Relaxed structures from a DFT study of these cases:
- solid Ga(C4H10O)Cl3 (C4H10O has SMILES CCOCC); molecular crystal, 4 formula units per primitive cell, hypothetical packing copied from the Al analogue
- gaseous Ga(C4H10O)Cl3 (C4H10O has SMILES CCOCC); 4 formula units per primitive cell, hypothetical packing copied from the Al analogue

They can include metastable forms, forms that only their symmetry keeps from distorting, and reference structures, such as a clean host or a free molecule. Many lattices were held, and may come from another functional.

The crystal (Ga(C4H10O)Cl3), relaxed in rev-vdW-DF2 with the lattice free:
{"group": "P2_1/c", "cell": {"a": 6.993, "b": 11.059, "c": 14.17, "beta": 118.13}, "sites": [["C", "4e", 0.2391, 0.7302, 0.0811], ["C", "4e", 0.3329, 0.6311, 0.1637], ["C", "4e", 0.3518, 0.7222, 0.3297], ["C", "4e", 0.4516, 0.1655, 0.0789], ["Cl", "4e", 0.013, 0.5309, 0.3793], ["Cl", "4e", 0.2194, 0.1589, 0.7389], ["Cl", "4e", 0.2398, 0.0346, 0.4129], ["Ga", "4e", 0.051, 0.5067, 0.238], ["H", "4e", 0.0626, 0.7197, 0.032], ["H", "4e", 0.2261, 0.7471, 0.3519], ["H", "4e", 0.2739, 0.6792, 0.6176], ["H", "4e", 0.2901, 0.5407, 0.1271], ["H", "4e", 0.3141, 0.7242, 0.0283], ["H", "4e", 0.3306, 0.1371, 0.1033], ["H", "4e", 0.3737, 0.2323, 0.014], ["H", "4e", 0.3926, 0.6976, 0.7967], ["H", "4e", 0.4894, 0.1359, 0.2886], ["H", "4e", 0.4977, 0.0868, 0.0466], ["O", "4e", 0.2431, 0.6369, 0.2395]]}

A free molecule (4 C, 3 Cl, 1 Ga, 10 H and 1 O atoms), relaxed in rev-vdW-DF2:
19
pbc="F F F"
H 2.414 -1.425 1.549
H 1.337 -2.237 0.383
H 0.659 -1.464 1.843
H -1.914 2.465 1.068
H -1.236 2.462 -0.584
H -0.152 2.53 0.838
H 1.433 0.807 0.952
H 2.06 -0.011 -0.508
H -1.989 0.164 0.052
H -0.93 0.18 1.483
Cl -1.508 -2.706 -1.104
Cl 1.45 -1.43 -2.861
Cl -1.759 0.382 -3.015
O 0.022 0.071 -0.37
C 1.428 -1.377 1.061
C -1.084 2.101 0.442
C 1.319 -0.073 0.3
C -1.066 0.588 0.47
Ga -0.483 -1.028 -1.999
